Relaxed structures: amorphous Mo42Cu36Al22

A learned potential made each cell by melting and quenching, and DFT then relaxed it at 0 K.

A cell of the glass, with its volume free (22 Al, 36 Cu and 42 Mo atoms), relaxed in r2SCAN:
100
Lattice="11.2655 0 0 0 11.2655 0 0 0 11.2655" pbc="T T T"
Mo 1.995 7.456 0.072
Mo 7.211 3.299 0.246
Mo 3.105 9.883 0.229
Cu 0.16 5.584 0.308
Mo 7.979 8.155 0.394
Al 4.421 3.794 0.459
Cu 0.046 1.131 0.609
Mo 2.601 1.352 0.569
Mo 8.794 5.756 0.65
Al 5.37 8.487 0.718
Mo 9.397 10.475 0.914
Cu 4.215 6.306 0.961
Cu 2.341 4.836 1.352
Mo 0.854 9.754 1.509
Mo 7.421 0.89 1.753
Cu 9.579 2.158 1.876
Al 6.3 5.357 1.904
Al 0.698 3.111 1.968
Mo 5.113 10.963 1.963
Mo 1.032 6.949 2.401
Al 9.911 8.206 2.382
Al 3.327 8.315 2.474
Mo 7.146 9.366 2.501
Mo 5.803 2.515 2.644
Cu 8.158 3.926 2.632
Mo 3.267 2.607 2.694
Mo 10.377 5.319 2.725
Mo 2.724 11.023 2.953
Mo 0.379 0.585 3.091
Cu 8.061 6.713 3.064
Cu 4.03 5.248 3.288
Cu 5.548 7.299 3.445
Al 9.179 11.074 3.574
Cu 1.504 4.745 3.757
Cu 10.411 2.954 3.993
Mo 1.04 8.904 4.004
Cu 6.423 4.683 4.251
Mo 6.531 11.038 4.364
Mo 7.78 2.066 4.521
Cu 8.711 8.808 4.522
Mo 4.265 0.861 4.676
Mo 1.706 2.259 4.677
Cu 2.707 6.934 4.715
Mo 10.427 6.898 4.768
Mo 4.015 9.357 4.799
Al 8.851 4.627 4.901
Cu 4.515 3.434 5.034
Cu 10.477 0.985 5.424
Cu 7.572 6.566 5.438
Mo 1.668 11.089 5.371
Cu 6.447 8.685 5.484
Al 5.036 6.132 5.781
Al 0.024 4.189 5.924
Al 2.639 4.684 5.852
Cu 10.663 9.718 5.873
Mo 8.354 10.987 6.235
Mo 6.067 1.74 6.413
Cu 1.955 8.594 6.483
Cu 0.867 6.398 6.652
Mo 9.023 2.716 6.874
Mo 6.962 4.1 6.862
Al 8.572 8.332 6.941
Cu 3.007 1.77 6.999
Mo 3.774 10.529 7.005
Cu 0.585 2.037 7.121
Mo 9.579 5.732 7.218
Cu 4.25 3.776 7.434
Mo 4.632 8.265 7.425
Mo 6.512 10.325 7.638
Cu 2.943 6.353 7.791
Cu 7.094 6.599 7.782
Cu 1.178 10.872 7.776
Al 10.166 0.388 8.028
Cu 1.785 4.084 8.079
Mo 10.878 8.532 8.099
Cu 5.147 5.662 8.542
Cu 4.937 1.054 8.556
Mo 7.593 1.359 8.612
Cu 10.733 3.768 8.687
Mo 2.2 8.807 9.077
Mo 8.236 4.353 9.161
Al 0.579 6.15 9.151
Al 5.748 3.286 9.283
Al 2.838 0.252 9.415
Al 6.589 8.342 9.386
Mo 8.927 9.728 9.362
Cu 3.282 2.718 9.54
Al 9.025 6.915 9.454
Al 0.638 1.763 9.583
Cu 4.75 9.992 9.573
Cu 3.161 5.306 10.037
Cu 4.331 7.493 9.985
Mo 0.368 10.413 10.226
Mo 9.116 1.125 10.509
Cu 1.354 3.772 10.629
Al 6.444 5.877 10.592
Al 6.905 10.654 10.787
Mo 10.794 8.109 10.99
Mo 5.061 1.275 11.126
Al 10.069 3.564 11.125

A cell of the glass, with its volume free (22 Al, 36 Cu and 42 Mo atoms), relaxed in r2SCAN:
100
Lattice="11.24 0 0 0 11.24 0 0 0 11.24" pbc="T T T"
Cu 5.835 0.248 0.086
Mo 7.183 9.007 0.28
Cu 0.784 11.136 0.334
Mo 4.731 7.254 0.366
Mo 3.278 0.653 0.529
Mo 2.158 3.128 0.5
Cu 7.207 6.327 0.784
Mo 9.257 10.598 0.903
Al 4.928 2.563 0.976
Al 7.137 3.895 1.021
Cu 2.185 8.805 1.121
Mo 9.542 5.06 1.333
Al 4.656 9.702 1.377
Mo 10.415 1.669 1.565
Mo 2.421 5.975 1.557
Al 0.044 7.182 1.637
Cu 7.475 1.429 1.746
Mo 4.839 5.147 1.681
Mo 0.355 3.832 2.288
Cu 6.831 10.424 2.339
Cu 1.634 1.241 2.428
Mo 8.732 8.026 2.381
Mo 11.179 9.903 2.393
Mo 6.086 7.768 2.698
Al 2.66 10.326 2.936
Al 4.415 1.083 3.118
Mo 3.6 7.701 3.237
Mo 8.879 3.198 3.326
Mo 2.908 3.396 3.302
Al 7.385 5.538 3.255
Mo 6.092 3.169 3.377
Mo 8.999 11.21 3.465
Mo 10.047 5.945 3.776
Mo 1.177 8.105 3.836
Cu 4.931 9.996 3.913
Mo 1.581 5.559 3.969
Mo 10.982 1.307 4.177
Mo 4.293 5.413 4.3
Mo 6.702 0.858 4.508
Mo 10.009 8.906 4.526
Al 7.191 9.373 4.517
Cu 1.294 10.619 4.83
Mo 11.191 3.702 5.116
Mo 8.221 7.148 5.302
Al 2.135 1.676 5.357
Mo 5.35 7.577 5.35
Mo 4.544 2.875 5.455
Cu 6.417 5.042 5.549
Cu 3.208 9.255 5.552
Al 8.861 4.658 5.913
Mo 4.492 0.258 5.992
Mo 9.386 1.888 5.97
Cu 7.111 2.865 5.963
Cu 8.509 10.602 5.957
Al 2.695 6.928 6.064
Mo 11.062 6.353 6.192
Mo 2.096 4.284 6.294
Cu 0.837 8.764 6.437
Cu 10.847 10.946 6.419
Al 9.713 8.705 7.136
Mo 6.531 0.503 7.151
Cu 7.295 8.745 7.203
Cu 2.113 11.023 7.279
Mo 4.242 4.841 7.385
Al 6.362 6.425 7.446
Al 4.94 9.271 7.537
Mo 0.237 2.07 7.572
Cu 3.115 2.069 7.601
Cu 7.356 4.26 7.873
Cu 8.819 6.503 7.904
Cu 5.516 2.687 7.957
Cu 9.11 0.041 8.11
Mo 10.725 4.49 8.083
Cu 2.553 8.652 8.089
Cu 1.856 6.12 8.276
Al 8.855 2.425 8.678
Al 0.234 10.157 8.713
Cu 4.279 7.071 8.853
Al 11.028 7.247 8.863
Al 1.956 3.805 8.968
Al 4.477 0.445 9.068
Cu 6.737 10.102 9.118
Al 1.761 1.201 9.624
Cu 9.15 9.327 9.577
Mo 6.841 7.469 9.676
Cu 4.057 2.808 9.897
Cu 10.373 0.703 10.042
Mo 5.882 5.078 10.007
Cu 6.57 2.475 10.103
Mo 8.528 4.858 10.062
Cu 4.64 9.352 10.097
Cu 2.343 10.03 10.086
Cu 7.955 0.45 10.241
Cu 3.308 5.2 10.429
Al 2.237 7.463 10.357
Mo 11.052 3.117 10.496
Mo 0.442 5.452 10.778
Cu 0.044 8.844 10.924
Al 9.28 7.293 10.981
Cu 8.711 2.481 11.209

A cell of the glass, with its volume free (22 Al, 36 Cu and 42 Mo atoms), relaxed in r2SCAN:
100
Lattice="11.253 0 0 0 11.253 0 0 0 11.253" pbc="T T T"
Al 8.5 9.425 0.252
Mo 1.199 0.359 0.398
Mo 3.676 7.795 0.46
Mo 9.918 0.726 0.588
Al 2.634 2.562 0.6
Cu 6.9 4.319 0.646
Al 2.574 5.275 0.835
Al 4.64 0.663 1.244
Cu 1.059 7.273 1.228
Cu 11.114 9.395 1.213
Cu 6.97 1.916 1.276
Mo 4.611 3.573 1.741
Mo 11.002 5.134 1.717
Cu 6.832 10.712 1.656
Mo 9.207 3.381 1.755
Mo 5.32 6.18 1.794
Cu 9.712 7.596 1.992
Cu 7.238 8.201 2.014
Al 0.413 2.459 2.127
Mo 2.458 9.641 2.198
Al 8.098 5.869 2.454
Cu 9.164 10.019 2.526
Cu 2.608 1.157 2.6
Mo 4.87 9.081 2.556
Al 0.096 11.192 2.849
Al 2.849 6.856 2.892
Cu 8.767 1.153 2.987
Cu 2.175 4.254 3.136
Cu 6.228 1.855 3.527
Al 6.284 4.315 3.659
Mo 0.474 8.491 3.72
Cu 10.07 6.337 3.997
Al 7.305 10.826 4.016
Mo 4.541 11.151 4.013
Al 11.062 4.09 4.148
Cu 3.946 2.761 4.198
Mo 5.77 7.109 4.214
Cu 8.563 3.521 4.342
Mo 8.404 8.347 4.371
Cu 1.449 2.049 4.482
Al 1.992 10.811 4.635
Cu 10.358 1.649 4.656
Mo 4.042 5.46 4.907
Al 3.258 8.347 4.885
Mo 1.285 6.298 4.997
Mo 10.101 10.326 5.047
Cu 7.823 5.748 5.099
Cu 7.888 1.494 5.445
Mo 5.723 9.381 5.402
Cu 5.886 3.051 5.75
Al 2.202 3.922 5.85
Cu 9.864 5.139 6.127
Al 5.728 0.616 6.32
Mo 9.931 7.815 6.334
Mo 0.974 9.031 6.266
Cu 11.108 3.101 6.379
Mo 3.216 1.519 6.481
Mo 8.061 10.224 6.581
Al 7.32 7.547 6.693
Cu 4.837 7.411 6.836
Mo 3.577 10.132 6.844
Mo 0.931 0.728 6.884
Cu 8.013 3.709 6.868
Cu 5.978 5.237 6.917
Cu 9.499 1.332 7.118
Cu 2.544 7.498 7.319
Mo 0.683 5.679 7.495
Cu 3.543 5.325 7.675
Al 10.403 10.237 7.707
Mo 4.608 2.973 8.04
Mo 6.235 9.798 8.208
Mo 7.004 1.662 8.295
Mo 1.506 3.463 8.368
Mo 9.225 6.108 8.61
Mo 0.152 7.882 8.637
Mo 9.974 3.671 8.666
Mo 1.729 10.345 8.69
Cu 6.329 7.062 8.785
Mo 4.513 0.258 8.899
Mo 8.662 8.553 8.927
Al 3.966 8.488 9.066
Al 7.045 4.426 9.174
Mo 10.902 1.207 9.308
Mo 8.582 11.174 9.335
Mo 2.391 1.472 9.498
Cu 2.459 6.538 9.638
Cu 3.161 4.119 10.054
Al 0.426 5.441 10.214
Al 10.736 9.931 10.209
Al 8.283 2.4 10.514
Mo 5.254 2.64 10.488
Cu 6.429 0.256 10.65
Mo 5.009 5.785 10.602
Cu 1.553 8.802 10.715
Cu 10.204 7.407 10.916
Mo 5.872 8.869 10.914
Cu 3.462 10.344 10.939
Cu 0.165 3.077 11.02
Mo 9.236 4.892 10.99
Mo 7.471 6.802 11.019

A cell of the glass, with its volume free (22 Al, 36 Cu and 42 Mo atoms), relaxed in r2SCAN:
100
Lattice="11.2425 0 0 0 11.2425 0 0 0 11.2425" pbc="T T T"
Cu 7.806 7.24 0.47
Cu 1.032 2.233 0.588
Al 3.419 1.742 0.758
Mo 7.704 3.818 0.857
Mo 6.131 1.593 1.056
Al 9.849 5.739 1.086
Mo 1.622 9.105 1.074
Cu 10.928 10.926 1.122
Mo 8.45 0.687 1.172
Cu 10.133 3.155 1.178
Mo 10.042 8.553 1.19
Al 1.173 4.821 1.3
Mo 5.632 5.957 1.441
Al 7.254 9.451 1.55
Al 4.743 10.54 1.68
Cu 1.863 0.337 1.991
Mo 3.698 4.224 2.024
Mo 2.944 7.054 2.048
Cu 1.74 2.78 2.817
Mo 7.788 5.374 2.867
Cu 8.408 7.817 2.949
Mo 0.026 7.102 3.031
Mo 5.239 8.026 3.031
Mo 10.688 1.444 3.122
Mo 5.803 3.32 3.059
Cu 6.727 0.271 3.217
Mo 8.344 2.408 3.222
Cu 3.033 9.803 3.155
Mo 4.055 1.344 3.337
Mo 9.291 10.519 3.272
Mo 0.461 9.612 3.509
Mo 10.489 4.206 3.637
Al 1.95 5.288 3.805
Mo 4.877 5.748 4.129
Cu 7.061 9.387 4.348
Al 1.607 0.746 4.422
Cu 4.916 10.427 4.358
Mo 2.555 7.733 4.539
Cu 3.434 3.516 4.552
Cu 9.54 6.232 4.861
Cu 7.138 6.969 4.912
Mo 7.719 4.133 5.035
Al 9.292 8.58 5.136
Cu 6.452 1.619 5.237
Mo 0.936 3.314 5.257
Mo 10.112 1.782 5.602
Cu 0.301 8.144 5.806
Al 8.207 11.113 5.816
Mo 3.826 1.3 5.889
Mo 4.697 8.171 5.927
Mo 2.755 10.19 5.858
Mo 10.936 10.652 5.859
Al 5.328 3.651 6.015
Mo 0.844 5.695 6.225
Mo 3.456 5.662 6.323
Al 9.78 4.376 6.477
Cu 5.693 10.677 6.51
Cu 7.205 8.722 6.682
Cu 1.279 1.218 6.888
Al 6.164 6.066 6.917
Cu 8.068 2.181 7.226
Cu 8.773 6.846 7.23
Al 2.325 7.963 7.271
Al 2.595 3.235 7.402
Al 5.724 1.552 7.818
Cu 0.233 3.456 7.813
Cu 7.804 4.662 7.915
Al 9.431 9.213 7.852
Mo 10.148 0.501 8.138
Al 1.35 10.368 8.176
Cu 7.45 10.816 8.16
Cu 0.202 7.715 8.356
Al 4.362 9.807 8.386
Cu 3.192 0.893 8.511
Cu 10.465 5.578 8.539
Mo 4.612 4.284 8.578
Mo 4.395 7.1 8.609
Mo 1.972 5.673 8.724
Cu 9.418 3.091 9.083
Mo 6.774 8.33 9.152
Cu 0.976 1.857 9.275
Cu 6.835 3.285 9.529
Al 7.892 1.301 9.795
Cu 9.389 7.541 9.832
Cu 4.846 1.747 10.014
Mo 6.325 5.925 9.97
Mo 2.424 8.49 9.968
Al 11.144 9.44 10.14
Mo 2.642 3.631 10.206
Cu 8.785 5.181 10.179
Cu 0.003 4.209 10.406
Mo 8.717 10.136 10.459
Cu 1.437 0.014 10.627
Mo 6.235 10.618 10.582
Al 10.346 1.332 10.667
Cu 3.698 10.791 10.662
Mo 3.538 5.92 10.93
Mo 0.672 6.956 11.023
Mo 4.995 8.4 11.147
Al 5.191 3.827 11.18

A cell of the glass, with its volume free (22 Al, 36 Cu and 42 Mo atoms), relaxed in r2SCAN:
100
Lattice="11.2504 0 0 0 11.2504 0 0 0 11.2504" pbc="T T T"
Cu 1.119 4.238 0.126
Cu 10.201 2.959 0.155
Mo 5.555 7.584 0.192
Al 0.753 7.978 0.357
Cu 3.229 8.983 0.372
Mo 2.856 6.183 0.541
Cu 9.481 7.1 0.646
Mo 9.843 10.006 0.649
Mo 3.249 0.518 0.655
Al 0.93 1.661 0.678
Al 7.842 3.181 1.03
Mo 5.539 10.4 0.988
Mo 5.341 2.226 1.18
Al 5.011 4.988 1.307
Cu 9.606 4.863 1.435
Al 7.638 8.403 1.696
Mo 1.144 10.327 1.733
Mo 9.749 1.01 1.832
Cu 0.121 3.288 2.316
Mo 2.938 3.361 2.293
Al 0.679 5.667 2.322
Mo 7.189 5.785 2.334
Mo 7.26 1.022 2.591
Mo 5.079 7.688 2.61
Mo 2.172 7.814 2.625
Mo 10.768 8.452 2.651
Mo 3.423 9.972 2.866
Mo 4.566 1.014 3.161
Mo 1.78 1.125 3.3
Cu 8.788 3.309 3.265
Al 8.689 10.123 3.268
Mo 9.378 6.551 3.368
Mo 5.903 3.397 3.473
Mo 3.351 5.588 3.487
Mo 6.014 9.976 3.796
Cu 10.932 10.839 3.951
Cu 10.749 2.061 4.23
Mo 7.386 7.966 4.513
Cu 8.848 0.89 4.598
Mo 1.577 3.62 4.68
Cu 5.563 5.999 4.665
Al 10.376 4.529 4.781
Al 7.775 5.012 4.775
Mo 0.891 6.704 4.901
Mo 1.528 9.281 4.943
Mo 3.859 8.013 5.23
Al 9.971 8.762 5.192
Al 6.321 1.153 5.253
Mo 3.806 10.961 5.33
Mo 3.786 2.455 5.382
Mo 1.328 0.855 5.725
Cu 8.137 2.794 5.713
Cu 7.899 10.339 5.77
Mo 3.222 5.189 6.022
Cu 9.432 6.497 6.042
Mo 5.758 3.895 6.223
Cu 10.291 10.968 6.379
Cu 10.697 2.758 6.506
Al 6.998 6.558 6.699
Mo 5.836 9.089 6.753
Mo 1.9 3.016 7.245
Mo 0.345 5.274 7.184
Mo 2.228 7.255 7.181
Cu 5.346 0.436 7.358
Al 8.951 4.274 7.433
Cu 8.513 8.652 7.428
Al 10.891 7.89 7.511
Cu 3.485 9.481 7.539
Al 1.176 10.174 7.492
Cu 4.78 6.354 7.645
Cu 3.078 0.804 7.708
Cu 9.141 1.442 7.754
Cu 6.864 2.254 8.055
Al 7.527 10.925 8.21
Cu 0.3 1.047 8.253
Mo 4.422 3.266 8.258
Cu 8.949 6.48 8.531
Cu 6.839 4.888 8.565
Cu 10.033 10.238 8.735
Mo 2.633 4.997 8.958
Al 6.543 7.48 9.003
Al 0.037 3.362 9.167
Cu 1.31 8.712 9.338
Mo 0.669 6.225 9.538
Al 3.57 7.592 9.535
Mo 5.374 9.854 9.487
Cu 2.88 10.54 9.633
Cu 2.151 1.877 9.706
Cu 8.508 2.99 9.666
Mo 4.872 1.086 9.885
Cu 10.123 8.156 9.876
Cu 4.972 5.449 10.037
Al 9.837 0.899 10.218
Cu 9.779 5.035 10.211
Cu 6.217 3.317 10.34
Mo 7.768 9.388 10.414
Cu 0.664 10.842 10.422
Al 3.531 3.438 10.917
Al 7.497 5.683 10.899
Mo 7.259 0.612 11.01

A cell of the glass, with its volume free (22 Al, 36 Cu and 42 Mo atoms), relaxed in r2SCAN:
100
Lattice="11.2638 0 0 0 11.2638 0 0 0 11.2638" pbc="T T T"
Mo 1.999 7.041 0.071
Mo 1.389 9.676 0.083
Cu 6.367 0.847 0.213
Mo 9.557 9.428 0.225
Al 3.988 1.599 0.666
Cu 8.225 2.704 0.662
Cu 10.833 2.737 0.847
Cu 0.547 4.886 0.852
Mo 5.304 6.656 0.9
Mo 10.601 7.22 0.938
Mo 7.985 6.85 0.954
Al 10.953 0.322 1.05
Mo 6.661 9.429 1.058
Al 4.453 4.087 1.346
Cu 2.112 2.965 1.543
Cu 6.892 4.488 1.611
Mo 3.615 8.65 1.586
Cu 2.634 5.488 1.827
Mo 8.237 0.053 1.88
Mo 2.327 11.236 1.942
Al 6.305 2.124 2.323
Al 9.501 4.833 2.308
Mo 0.6 8.933 2.384
Mo 5.052 10.989 2.594
Cu 9.568 2.188 2.728
Cu 8.819 8.619 2.743
Mo 6.03 8.121 3.052
Al 0.691 1.827 3.248
Cu 0.49 4.407 3.349
Cu 7.537 5.972 3.414
Al 4.154 6.341 3.521
Mo 10.276 10.761 3.451
Mo 3.532 1.634 3.615
Cu 5.429 4.098 3.686
Mo 1.528 6.858 3.722
Cu 7.828 3.537 3.848
Cu 2.884 4.147 3.762
Mo 7.152 10.263 4.013
Mo 10.298 6.948 4.088
Mo 3.185 8.982 4.087
Al 8.49 1.176 4.668
Mo 1.932 11.135 4.659
Cu 6.174 1.77 4.778
Al 10.077 3.376 4.864
Al 7.921 7.711 5.115
Al 0.445 8.984 5.062
Cu 5.916 6.248 5.246
Mo 4.638 11.066 5.357
Mo 10.944 0.866 5.735
Mo 1.499 2.662 5.737
Al 4.19 3.154 5.692
Cu 8.619 5.316 5.653
Mo 5.521 8.841 5.731
Cu 3.502 7.063 5.808
Mo 9.272 9.96 5.766
Cu 11.122 5.241 5.926
Cu 6.501 4.039 5.96
Al 2.305 5.116 5.951
Cu 1.05 7.238 6.567
Mo 7.318 11.163 6.817
Mo 2.946 0.934 6.924
Cu 8.046 2.542 6.918
Mo 2.787 9.218 7.034
Cu 4.645 5.209 7.082
Mo 9.801 7.544 7.053
Cu 5.448 1.674 7.19
Cu 10.409 3.043 7.245
Mo 0.496 10.324 7.343
Mo 7.322 8.723 7.662
Al 4.879 7.485 7.821
Cu 1.082 4.255 7.919
Mo 7.183 6.124 7.858
Cu 9.538 0.917 8.103
Cu 3.375 3.381 8.135
Mo 9.431 5.166 8.207
Al 4.991 10.343 8.163
Al 0.906 1.667 8.334
Al 6.011 3.675 8.426
Mo 2.547 6.333 8.505
Al 9.478 9.825 8.702
Cu 6.962 1.466 9.096
Mo 0.495 8.406 9.115
Mo 2.433 10.783 9.167
Cu 4.402 1.4 9.439
Al 8.781 2.979 9.471
Mo 0.212 6.042 9.669
Al 9.022 7.357 9.723
Cu 11.202 3.312 9.838
Cu 11.129 11.203 9.85
Mo 4.661 5.601 9.859
Mo 3.544 8.334 9.852
Al 7.161 10.449 9.858
Mo 6.278 7.99 10.107
Mo 7.235 5.231 10.285
Al 2.306 4.203 10.448
Cu 8.962 0.758 10.614
Cu 5.828 3.113 10.839
Cu 1.562 1.497 10.872
Mo 4.384 10.403 11.01
Cu 9.579 4.81 11.092
